Relaxed structures: Cmcm Ta3N5(001) on C2/m As2Te3(100)

2 cells of Ta3N5(001) on 1 of As2Te3(100), with [100] along [010]; the film is strained by +3.8% and −2.1% in the plane and −0.7% along its normal. The learned potential PET-MAD placed the film on the substrate, for up to three pairs of terminations. DFT then relaxed up to 6 Å on each side of the interface, with the rest of the substrate held and the rest of the film rigid, and the same atoms of each slab alone.

The slab of C2/m As2Te3(100) alone (16 As and 24 Te atoms), relaxed in r2SCAN+rVV10:
40
Lattice="4.0217 0 0 0 10.0225 0 0 0 43.2" pbc="T T F"
Te 2.009 5.13 7.414
As 4.021 6.503 8.614
Te 4.013 1.828 8.828
As 2.002 3.485 9.954
Te 2.004 8.779 10.261
Te 4.019 5.363 10.978
As 4.012 0.605 11.289
Te 2.004 2.265 12.409
As 2.011 7.554 12.584
Te 0 8.959 13.791
Te 0 4.615 14.783
As 2.011 6.02 15.99
Te 2.011 1.298 16.166
As 0 2.949 17.275
Te 0 8.182 17.545
Te 2.011 4.8 18.332
As 2.011 0.011 18.602
Te 0 1.662 19.711
As 0 6.962 19.887
Te 2.011 8.367 21.094
Te 2.011 4.023 22.086
As 0 5.428 23.293
Te 0 0.706 23.468
As 2.011 2.357 24.578
Te 2.011 7.59 24.847
Te 0 4.208 25.635
As 0 9.442 25.905
Te 2.011 1.07 27.014
As 2.011 6.37 27.19
Te 0 7.775 28.397
Te 0 3.431 29.388
As 2.011 4.829 30.614
Te 2.01 0.127 30.781
As 4.02 1.784 31.893
Te 0 7.042 32.178
Te 2.01 3.604 32.94
As 2.01 8.894 33.217
Te 4.021 0.516 34.332
As 0 5.867 34.523
Te 2.011 7.256 35.718

The strained slab of Cmcm Ta3N5(001) alone (50 N and 30 Ta atoms), relaxed in r2SCAN+rVV10:
80
Lattice="4.0217 0 0 0 10.0225 0 0 0 38.4" pbc="T T F"
N 2.014 0.304 7.14
N 0.004 5.315 7.14
Ta 2.014 4.839 7.299
Ta 0.003 9.85 7.299
N 2.014 3.077 7.724
N 0.003 8.088 7.724
Ta 2.014 1.518 8.895
Ta 0.004 6.529 8.895
N 0.004 0.846 8.975
N 2.014 5.857 8.975
N 2.016 2.957 10.35
N 0.006 7.968 10.35
N 2.014 0.299 10.772
N 0.004 5.31 10.772
Ta 2.015 4.799 10.961
Ta 0.004 9.81 10.961
Ta 2.017 2.06 12.168
Ta 0.006 7.071 12.168
N 0.004 1.544 12.3
N 2.015 6.555 12.3
N 2.012 3.892 12.768
N 0.001 8.903 12.768
Ta 0.007 0.431 14.099
N 2.015 1.01 14.097
Ta 2.018 5.442 14.099
N 0.004 6.021 14.097
N 2.015 3.89 15.426
N 0.004 8.902 15.426
N 0.004 1.544 15.892
N 2.015 6.556 15.892
Ta 2.017 2.062 16.02
Ta 0.006 7.074 16.02
Ta 2.012 4.776 17.279
Ta 0.001 9.788 17.279
N 2.014 0.28 17.402
N 0.003 5.291 17.402
N 2.016 2.943 17.869
N 0.005 7.955 17.869
N 0.003 0.816 19.197
Ta 2.011 1.395 19.196
N 2.014 5.827 19.197
Ta 0 6.406 19.196
N 2.013 2.945 20.527
N 0.002 7.956 20.527
N 2.014 0.282 20.998
N 0.004 5.293 20.998
Ta 2.012 4.774 21.125
Ta 0.002 9.786 21.125
Ta 2.017 2.06 22.373
Ta 0.006 7.071 22.373
N 0.004 1.544 22.505
N 2.015 6.555 22.505
N 2.012 3.892 22.973
N 0.001 8.903 22.973
Ta 0.007 0.431 24.304
N 2.015 1.01 24.302
Ta 2.018 5.442 24.304
N 0.004 6.021 24.302
N 2.015 3.89 25.631
N 0.004 8.902 25.631
N 0.004 1.544 26.096
N 2.015 6.556 26.096
Ta 2.017 2.062 26.225
Ta 0.006 7.074 26.225
Ta 2.018 4.778 27.46
Ta 0.007 9.79 27.46
N 2.013 0.308 27.636
N 0.002 5.32 27.636
N 2.017 2.954 28.048
N 0.006 7.965 28.048
N 0.003 0.862 29.424
N 2.014 5.873 29.424
Ta 2.013 1.498 29.527
Ta 0.002 6.509 29.527
N 2.012 3.099 30.629
N 0.001 8.111 30.629
Ta 2.012 4.843 31.098
Ta 0.001 9.854 31.098
N 2.01 0.306 31.304
N 4.021 5.317 31.304
